Relaxed structures from a DFT study of MoF6 adsorbed on bare anatase TiO2(101)

They can include metastable forms and reference structures, such as a clean host or a free molecule. Learned potentials proposed many of the starting structures, and made any amorphous part.

A slab (F6MoO96Ti48), relaxed in r2SCAN+rVV10 with the first 36 atoms held:
151
Lattice="11.3252 0 0 0 10.2475 0 0 0 34" pbc="T T F"
O 3.773 1.525 5
O 7.548 1.525 5
O 11.323 1.525 5
O 1.885 6.649 5
O 5.661 6.649 5
O 9.436 6.649 5
O 1.886 3.627 5.66
O 5.661 3.627 5.66
O 9.436 3.627 5.66
O 3.773 8.751 5.66
O 7.548 8.751 5.66
O 11.323 8.751 5.66
Ti 3.774 3.12 5.878
Ti 7.549 3.12 5.878
Ti 11.324 3.12 5.878
Ti 1.886 8.243 5.878
Ti 5.661 8.243 5.878
Ti 9.436 8.243 5.878
Ti 3.773 0.345 6.408
Ti 7.548 0.345 6.408
Ti 11.323 0.345 6.408
O 3.773 5.083 6.402
O 7.548 5.083 6.402
O 11.323 5.083 6.402
Ti 1.885 5.469 6.408
Ti 5.66 5.469 6.408
Ti 9.435 5.469 6.408
O 1.886 10.207 6.402
O 5.661 10.207 6.402
O 9.436 10.207 6.402
O 3.773 2.171 7.378
O 7.549 2.171 7.378
O 11.324 2.171 7.378
O 1.886 7.295 7.378
O 5.661 7.295 7.378
O 9.436 7.295 7.378
O 3.774 10.166 8.45
O 1.886 5.038 8.452
O 5.661 5.038 8.452
O 9.436 5.039 8.452
O 7.549 10.164 8.45
O 11.323 10.164 8.45
Ti 3.774 1.671 9.319
Ti 7.549 1.669 9.321
Ti 11.324 1.669 9.321
Ti 1.885 6.79 9.321
Ti 5.662 6.79 9.321
Ti 9.436 6.791 9.322
O 1.886 2.07 9.371
O 5.661 2.07 9.37
O 9.436 2.07 9.371
O 3.774 7.191 9.37
O 7.549 7.191 9.37
O 11.324 7.191 9.37
O -0.001 3.564 9.947
O 3.774 3.565 9.945
O 7.549 3.564 9.947
O 1.886 8.688 9.938
O 5.662 8.688 9.938
O 9.436 8.688 9.941
Ti 1.886 3.95 9.995
Ti 5.662 3.95 9.995
Ti 9.436 3.951 9.994
Ti -0.001 9.074 9.989
Ti 3.774 9.071 9.985
Ti 7.549 9.074 9.989
O 0 0.608 10.843
O 3.774 0.61 10.844
O 7.548 0.607 10.843
O 1.884 5.73 10.845
O 5.664 5.73 10.845
O 9.437 5.733 10.846
O 3.774 8.65 11.948
O 1.89 3.523 11.968
O 5.658 3.523 11.968
O 9.437 3.528 11.963
O 7.549 8.65 11.958
O 11.324 8.65 11.958
Ti 3.774 0.193 12.801
Ti 7.55 0.186 12.812
Ti 11.323 0.186 12.811
Ti 1.884 5.304 12.816
Ti 5.664 5.304 12.815
Ti 9.437 5.309 12.817
O 1.888 0.576 12.862
O 5.66 0.576 12.862
O 9.437 0.571 12.862
O 3.774 5.692 12.854
O 7.55 5.693 12.864
O 11.324 5.693 12.864
O 7.552 2.067 13.43
O 11.322 2.067 13.431
O 1.886 7.189 13.429
O 5.663 7.189 13.429
O 9.437 7.19 13.435
O 3.774 2.06 13.468
Ti 1.884 2.466 13.5
Ti 5.664 2.466 13.5
Ti 9.437 2.467 13.488
Ti 0 7.592 13.483
Ti 3.774 7.582 13.464
Ti 7.549 7.592 13.483
O 0 9.344 14.348
O 3.774 9.336 14.333
O 7.549 9.344 14.348
O 1.891 4.226 14.357
O 5.658 4.225 14.358
O 9.437 4.221 14.357
O 1.833 1.98 15.446
O 5.717 1.979 15.446
O 9.437 1.971 15.434
O 0.001 7.094 15.432
O 3.774 7.093 15.415
O 7.548 7.094 15.432
Ti 3.775 8.941 16.337
Ti 1.891 3.803 16.401
Ti 5.658 3.803 16.401
Ti 9.437 3.8 16.401
O 0.001 4.192 16.403
O 3.775 4.198 16.39
O 7.548 4.192 16.403
Ti -0.001 8.922 16.396
Ti 7.55 8.922 16.396
O 1.881 9.315 16.383
O 5.669 9.315 16.382
O 9.437 9.313 16.378
Ti 5.675 1.023 16.95
Ti 9.437 1.02 16.934
Ti 0.001 6.148 16.932
Ti 7.549 6.148 16.932
Ti 3.775 6.167 16.929
O 3.775 0.562 16.994
Ti 1.874 1.023 16.95
O 7.559 0.511 17.173
O 11.315 0.512 17.172
O 9.437 5.644 17.158
O 1.89 5.651 17.16
O 5.659 5.651 17.159
O 1.907 2.632 17.816
O 5.642 2.632 17.816
O 9.437 2.624 17.808
O 7.551 7.749 17.808
O 11.323 7.749 17.808
O 3.775 7.779 17.78
F 2.437 0.13 19.242
F 5.112 0.129 19.241
F 3.776 2.087 20.217
Mo 3.775 0.296 20.523
F 3.774 8.734 20.712
F 2.495 0.474 21.805
F 5.055 0.471 21.804

A slab (F6MoO96Ti48), relaxed in r2SCAN+rVV10 with the first 36 atoms held:
151
Lattice="11.3252 0 0 0 10.2475 0 0 0 34" pbc="T T F"
O 3.773 1.525 5
O 7.548 1.525 5
O 11.323 1.525 5
O 1.885 6.649 5
O 5.661 6.649 5
O 9.436 6.649 5
O 1.886 3.627 5.66
O 5.661 3.627 5.66
O 9.436 3.627 5.66
O 3.773 8.751 5.66
O 7.548 8.751 5.66
O 11.323 8.751 5.66
Ti 3.774 3.12 5.878
Ti 7.549 3.12 5.878
Ti 11.324 3.12 5.878
Ti 1.886 8.243 5.878
Ti 5.661 8.243 5.878
Ti 9.436 8.243 5.878
Ti 3.773 0.345 6.408
Ti 7.548 0.345 6.408
Ti 11.323 0.345 6.408
O 3.773 5.083 6.402
O 7.548 5.083 6.402
O 11.323 5.083 6.402
Ti 1.885 5.469 6.408
Ti 5.66 5.469 6.408
Ti 9.435 5.469 6.408
O 1.886 10.207 6.402
O 5.661 10.207 6.402
O 9.436 10.207 6.402
O 3.773 2.171 7.378
O 7.549 2.171 7.378
O 11.324 2.171 7.378
O 1.886 7.295 7.378
O 5.661 7.295 7.378
O 9.436 7.295 7.378
O 7.55 10.164 8.45
O 1.887 5.038 8.455
O 5.662 5.039 8.451
O 9.438 5.039 8.451
O 0 10.165 8.451
O 3.775 10.165 8.451
Ti 0.002 1.67 9.321
Ti 3.775 1.67 9.321
Ti 7.551 1.67 9.321
Ti 1.888 6.787 9.322
Ti 5.664 6.792 9.322
Ti 9.439 6.792 9.322
O 1.888 2.07 9.372
O 5.663 2.07 9.37
O 9.439 2.07 9.371
O 0.001 7.191 9.371
O 3.775 7.191 9.371
O 7.551 7.192 9.37
O 0.001 3.564 9.948
O 3.775 3.564 9.948
O 7.551 3.565 9.946
O 1.888 8.688 9.939
O 5.663 8.688 9.941
O 9.439 8.688 9.941
Ti 1.888 3.949 10.001
Ti 5.663 3.951 9.992
Ti 9.438 3.951 9.992
Ti 0.002 9.073 9.988
Ti 3.774 9.073 9.988
Ti 7.551 9.074 9.988
O 0.004 0.609 10.845
O 3.775 0.609 10.844
O 7.552 0.608 10.842
O 1.889 5.729 10.848
O 5.665 5.732 10.845
O 9.439 5.732 10.845
O 1.89 3.521 11.975
O 5.662 3.527 11.963
O 9.443 3.527 11.963
O 0.004 8.651 11.955
O 3.775 8.651 11.954
O 7.553 8.651 11.957
Ti 0.004 0.189 12.808
Ti 3.777 0.189 12.808
Ti 7.553 0.188 12.81
Ti 1.891 5.299 12.819
Ti 5.667 5.309 12.816
Ti 9.441 5.309 12.816
O 1.891 0.573 12.869
O 5.665 0.576 12.858
O 9.441 0.576 12.857
O 0.004 5.693 12.861
O 3.778 5.693 12.86
O 7.553 5.694 12.862
O 7.553 2.068 13.432
O 1.891 7.189 13.433
O 5.666 7.19 13.431
O 9.441 7.19 13.432
O 0.004 2.063 13.452
O 3.778 2.063 13.45
Ti 1.891 2.464 13.515
Ti 5.666 2.468 13.487
Ti 9.44 2.468 13.486
Ti 0.005 7.588 13.476
Ti 3.777 7.587 13.475
Ti 7.553 7.592 13.48
O 3.786 9.342 14.343
O 7.555 9.345 14.346
O 11.322 9.342 14.343
O 1.891 4.222 14.364
O 5.665 4.224 14.355
O 9.444 4.224 14.355
O 5.681 1.976 15.432
O 9.425 1.977 15.431
O 0.005 7.093 15.425
O 3.779 7.092 15.423
O 7.555 7.094 15.43
O 1.894 1.97 15.466
Ti 1.893 3.794 16.41
Ti 5.666 3.803 16.399
Ti 9.445 3.804 16.399
O 0.007 4.194 16.401
O 3.779 4.194 16.4
O 7.555 4.193 16.398
Ti 0.006 8.936 16.371
Ti 3.78 8.936 16.369
Ti 7.555 8.921 16.392
O 1.893 9.324 16.358
O 5.671 9.315 16.375
O 9.438 9.314 16.378
Ti 5.674 1.023 16.928
Ti 9.435 1.024 16.926
Ti 7.555 6.148 16.93
Ti 0.009 6.157 16.931
Ti 3.777 6.156 16.928
Ti 1.892 1.018 16.988
O 3.794 0.522 17.134
O 11.315 0.525 17.126
O 7.554 0.513 17.165
O 5.666 5.647 17.157
O 9.445 5.648 17.157
O 1.893 5.651 17.162
O 1.893 2.637 17.832
O 5.665 2.624 17.806
O 9.446 2.624 17.805
O 7.554 7.749 17.804
O 0.013 7.766 17.796
O 3.777 7.765 17.793
F 1.876 10.195 19.067
F 1.948 7.693 19.982
F 3.846 9.383 20.473
Mo 2.041 9.348 20.726
F 0.221 9.389 20.845
F 2.118 0.747 21.517
F 2.213 8.593 22.372

A slab (F6MoO96Ti48), relaxed in r2SCAN+rVV10 with the first 36 atoms held:
151
Lattice="11.3252 0 0 0 10.2475 0 0 0 34" pbc="T T F"
O 3.773 1.525 5
O 7.548 1.525 5
O 11.323 1.525 5
O 1.885 6.649 5
O 5.661 6.649 5
O 9.436 6.649 5
O 1.886 3.627 5.66
O 5.661 3.627 5.66
O 9.436 3.627 5.66
O 3.773 8.751 5.66
O 7.548 8.751 5.66
O 11.323 8.751 5.66
Ti 3.774 3.12 5.878
Ti 7.549 3.12 5.878
Ti 11.324 3.12 5.878
Ti 1.886 8.243 5.878
Ti 5.661 8.243 5.878
Ti 9.436 8.243 5.878
Ti 3.773 0.345 6.408
Ti 7.548 0.345 6.408
Ti 11.323 0.345 6.408
O 3.773 5.083 6.402
O 7.548 5.083 6.402
O 11.323 5.083 6.402
Ti 1.885 5.469 6.408
Ti 5.66 5.469 6.408
Ti 9.435 5.469 6.408
O 1.886 10.207 6.402
O 5.661 10.207 6.402
O 9.436 10.207 6.402
O 3.773 2.171 7.378
O 7.549 2.171 7.378
O 11.324 2.171 7.378
O 1.886 7.295 7.378
O 5.661 7.295 7.378
O 9.436 7.295 7.378
O 1.885 5.038 8.452
O 5.659 5.043 8.45
O 9.436 5.043 8.45
O 3.774 10.163 8.463
O 7.548 10.165 8.452
O 11.322 10.163 8.463
Ti 3.779 1.659 9.319
Ti 7.548 1.672 9.32
Ti 11.317 1.659 9.319
Ti 1.885 6.803 9.294
Ti 5.661 6.798 9.319
Ti 9.435 6.798 9.319
O 1.885 2.069 9.365
O 5.66 2.071 9.371
O 9.436 2.071 9.371
O 0.002 7.196 9.377
O 3.769 7.196 9.377
O 7.548 7.202 9.367
O -0.001 3.566 9.941
O 3.772 3.566 9.941
O 1.885 8.687 9.949
O 7.548 3.566 9.95
Ti 1.885 3.923 9.991
Ti 5.658 3.953 9.995
Ti 9.438 3.953 9.995
O 5.658 8.691 9.952
O 9.438 8.691 9.952
Ti 3.772 9.072 10.027
Ti 7.548 9.078 9.998
Ti 11.324 9.072 10.027
O 7.548 0.619 10.841
O 1.885 5.731 10.833
O 5.664 5.741 10.838
O 9.432 5.741 10.838
O 0.009 0.622 10.856
O 3.761 0.622 10.856
O 1.885 3.516 11.986
O 5.635 3.546 11.961
O 9.459 3.546 11.961
O 0.008 8.668 11.985
O 3.762 8.668 11.986
O 7.548 8.674 11.96
Ti 1.885 5.379 12.715
Ti 3.779 0.2 12.819
Ti 7.547 0.216 12.81
Ti 11.316 0.201 12.819
Ti 5.663 5.339 12.806
Ti 9.432 5.339 12.806
O 1.885 0.614 12.897
O 5.653 0.605 12.86
O 9.441 0.605 12.86
O 0.003 5.734 12.851
O 3.767 5.734 12.852
O 7.548 5.72 12.857
O 7.547 2.102 13.402
O 5.664 7.218 13.423
O 9.431 7.218 13.423
O 0.004 2.081 13.516
O 3.765 2.081 13.516
Ti 1.885 2.464 13.54
Ti 5.66 2.498 13.498
Ti 9.435 2.498 13.498
O 1.885 7.201 13.491
Ti 7.548 7.622 13.496
Ti 3.779 7.599 13.555
Ti 11.316 7.599 13.554
O 1.885 4.294 14.302
O 5.653 4.265 14.341
O 9.442 4.265 14.341
O 7.547 9.381 14.339
O 0.004 9.382 14.356
O 3.766 9.383 14.356
O 5.735 2.034 15.431
O 9.36 2.035 15.431
O 7.547 7.137 15.444
O 3.88 7.158 15.478
O 11.214 7.158 15.478
O 1.884 2.168 15.693
Ti 1.885 4.054 16.133
Ti 5.654 3.871 16.393
Ti 9.441 3.871 16.393
O 3.777 4.281 16.36
O 7.547 4.255 16.369
O 11.318 4.281 16.36
Ti 3.848 8.972 16.368
Ti 7.547 8.954 16.409
Ti 11.246 8.971 16.367
O 1.884 9.386 16.391
O 5.689 9.365 16.358
O 9.405 9.364 16.358
O 1.885 5.876 16.833
Ti 5.686 1.094 16.936
Ti 9.409 1.095 16.936
O 3.826 0.59 17.049
O 11.268 0.59 17.047
Ti 7.547 6.189 16.955
Ti 1.884 0.865 17.058
Ti 3.791 6.229 17.074
Ti 11.303 6.228 17.073
O 7.547 0.555 17.2
O 5.678 5.691 17.197
O 9.416 5.691 17.197
O 5.636 2.696 17.8
O 9.46 2.697 17.8
O 7.547 7.804 17.817
O 3.802 7.879 17.827
O 11.292 7.878 17.827
O 1.886 3.444 18.155
F 1.883 0.95 18.835
F 0.457 5.355 18.967
F 3.31 5.358 18.967
Mo 1.885 4.198 19.717
F 0.585 3.239 20.536
F 3.187 3.244 20.537
F 1.883 5.553 20.978
